Relaxed surfaces of SrIr4Al2Si2 (I4/mmm)

Miller indices refer to the conventional cell with roughly a = 4.2 Å, c = 16.4 Å. A slab's termination, or an adsorbate's site, needn't be the most stable one. Unless it was free, the lattice is the bulk crystal's, which may come from another functional.

A (001) slab (4 Al, 8 Ir, 4 Si and 2 Sr atoms), relaxed in RPBE:
18
Lattice="5.9302 0 0 0 5.9302 0 0 0 23.7779" pbc="T T F"
Sr 0 0 7.831
Si 0 2.965 9.02
Si 2.965 0 9.061
Ir 1.491 1.5 10.264
Ir 4.439 1.5 10.264
Ir 1.491 4.43 10.264
Ir 4.439 4.43 10.264
Al 0 0 11.727
Al 2.965 2.965 11.771
Al 2.965 0 12.007
Al 0 2.965 12.051
Ir 1.491 1.465 13.514
Ir 4.439 1.465 13.514
Ir 1.491 4.465 13.514
Ir 4.439 4.465 13.514
Si 2.965 2.965 14.717
Si 0 0 14.758
Sr 0 2.965 15.947

A (001) slab with CO added as an adsorbate (4 Al, 1 C, 8 Ir, 1 O, 4 Si and 2 Sr atoms), relaxed in RPBE with the first 11 atoms held:
20
Lattice="5.9302 0 0 0 5.9302 0 0 0 23.7779" pbc="T T F"
Sr 0 0 6.581
Si 2.965 0 7.811
Si 0 2.965 7.77
Ir 1.491 1.5 9.014
Ir 4.439 1.5 9.014
Ir 1.491 4.43 9.014
Ir 4.439 4.43 9.014
Al 0 0 10.477
Al 2.965 2.965 10.521
Al 2.965 0 10.757
Al 0 2.965 10.801
Ir 1.484 1.474 12.259
Ir 4.446 1.474 12.261
Ir 1.484 4.456 12.259
Ir 4.446 4.457 12.261
Si 2.959 2.965 13.423
Si 0.003 0 13.468
Sr 0.02 2.965 14.877
C 2.716 2.963 15.593
O 3.692 2.961 16.312

A (001) slab with CO added as an adsorbate (4 Al, 1 C, 8 Ir, 1 O, 4 Si and 2 Sr atoms), relaxed in RPBE with the first 11 atoms held:
20
Lattice="5.9302 0 0 0 5.9302 0 0 0 23.7779" pbc="T T F"
Sr 0 0 6.581
Si 2.965 0 7.811
Si 0 2.965 7.77
Ir 1.491 1.5 9.014
Ir 4.439 1.5 9.014
Ir 1.491 4.43 9.014
Ir 4.439 4.43 9.014
Al 0 0 10.477
Al 2.965 2.965 10.521
Al 2.965 0 10.757
Al 0 2.965 10.801
Ir 1.489 1.479 12.258
Ir 4.442 1.478 12.259
Ir 1.487 4.455 12.258
Ir 4.444 4.455 12.258
Si 2.966 2.97 13.45
Si 0.001 5.928 13.432
Sr 0.001 2.973 14.887
C 0.007 5.68 15.588
O 0.012 0.724 16.315
